Relaxed surfaces of Ba3Si2Al3 (P63/mmc)

Miller indices refer to the conventional cell with roughly a = 6.0 Å, c = 14.2 Å. A slab's termination, or an adsorbate's site, needn't be the most stable one. Unless it was free, the lattice is the bulk crystal's, which may come from another functional.

A (0001) slab (12 Al, 12 Ba and 8 Si atoms), relaxed in r2SCAN:
32
Lattice="5.8156 0 0 0 10.0729 0 0 0 30.4584" pbc="T T F"
Ba 0 0.025 8.628
Ba 0 3.627 9.365
Si 2.908 1.632 9.469
Ba 2.908 8.112 9.494
Si 0 6.796 9.737
Al 1.417 0.842 11.501
Al 4.398 0.842 11.501
Al 2.908 3.426 11.456
Al 1.498 5.836 11.63
Al 4.317 5.836 11.63
Al 0 8.499 11.652
Si 2.908 1.703 13.449
Ba 2.908 8.475 13.527
Ba 0 3.32 13.56
Si 0 6.7 13.635
Ba 2.908 5.244 15.128
Ba 0 9.866 15.331
Si 2.908 8.409 16.824
Ba 2.908 1.716 16.898
Ba 0 6.635 16.931
Si 0 3.333 17.009
Al 2.908 6.611 18.807
Al 1.409 9.273 18.829
Al 4.406 9.273 18.829
Al 0 1.611 19.003
Al 1.49 4.194 18.957
Al 4.325 4.194 18.957
Si 2.908 8.314 20.721
Si 0 3.405 20.989
Ba 0 6.997 20.965
Ba 2.908 1.41 21.093
Ba 2.908 5.012 21.831

A (0001) slab (6 Al, 6 Ba and 4 Si atoms), relaxed in r2SCAN with the first 8 atoms held:
16
Lattice="5.8156 0 0 -2.9078 5.0365 0 0 0 28.797" pbc="T T F"
Al 1.403 0.81 11.565
Al 4.413 0.81 11.565
Al 2.908 3.416 11.565
Ba 0 3.358 13.541
Si 2.908 1.679 13.568
Ba 0 0 15.229
Ba 2.908 1.679 16.917
Si 0 3.358 16.891
Ba 0 0 8.447
Si 2.908 1.679 9.456
Ba 0 3.358 9.603
Al 0 1.627 18.898
Al -1.499 4.223 18.898
Al 1.499 4.223 18.898
Si 0 3.358 20.784
Ba 2.908 1.679 21.075
